Relaxed structures from a DFT study of gaseous Ga(NMe2)2; name: bis(dimethylamido)gallium

They can include metastable forms and fragments. An ion may have rearranged or come apart. Learned potentials proposed many of the starting structures.

The neutral form of Ga(NMe2)2 (4 C, 1 Ga, 12 H and 2 N atoms, doublet), relaxed in ωB97X-D3(BJ):
19
pbc="F F F"
Ga -1.04 -0.772 -0.042
C -0.706 -0.375 -2.901
N -0.142 -0.246 -1.573
C 1.29 -0.014 -1.586
H -1.787 -0.582 -2.846
H -0.235 -1.193 -3.481
H -0.574 0.558 -3.483
H 1.534 0.961 -2.053
H 1.831 -0.796 -2.156
H 1.694 -0.007 -0.563
C 0.259 1.185 1.651
N -0.356 -0.125 1.552
C -0.697 -0.689 2.841
H -0.371 1.896 2.222
H 0.427 1.615 0.653
H 1.239 1.13 2.166
H 0.207 -0.844 3.461
H -1.382 -0.036 3.419
H -1.19 -1.667 2.721

The cation of Ga(NMe2)2 (4 C, 1 Ga, 12 H and 2 N atoms, charge +1, singlet), relaxed in ωB97X-D3(BJ):
19
pbc="F F F"
Ga 0 0 0
C -0.85 -0.323 -2.671
N 0.256 -0.246 -1.708
C 1.593 -0.391 -2.296
H -1.823 -0.208 -2.171
H -0.839 -1.3 -3.182
H -0.752 0.474 -3.425
H 1.769 0.405 -3.037
H 1.683 -1.369 -2.796
H 2.377 -0.324 -1.527
C -0.308 1.581 2.317
N -0.255 0.246 1.708
C -0.435 -0.866 2.65
H -1.285 1.737 2.801
H -0.166 2.369 1.563
H 0.485 1.682 3.075
H 0.354 -0.842 3.419
H -1.417 -0.788 3.145
H -0.385 -1.837 2.135

The anion of Ga(NMe2)2 (4 C, 1 Ga, 12 H and 2 N atoms, charge -1, singlet), relaxed in ωB97X-D3(BJ):
19
pbc="F F F"
Ga -0.331 -1.206 -1.095
C 0.196 1.754 -0.625
N 0.544 0.543 -1.311
C 1.351 0.797 -2.469
H -0.26 2.513 -1.307
H 1.072 2.264 -0.15
H -0.537 1.548 0.171
H 1.513 -0.139 -3.034
H 2.36 1.208 -2.22
H 0.889 1.532 -3.174
C 0.162 -0.449 1.81
N -0.691 -1.065 0.834
C -1.662 -1.928 1.441
H 0.985 0.091 1.315
H 0.624 -1.195 2.502
H -0.371 0.282 2.468
H -1.206 -2.702 2.108
H -2.403 -1.381 2.074
H -2.234 -2.466 0.663
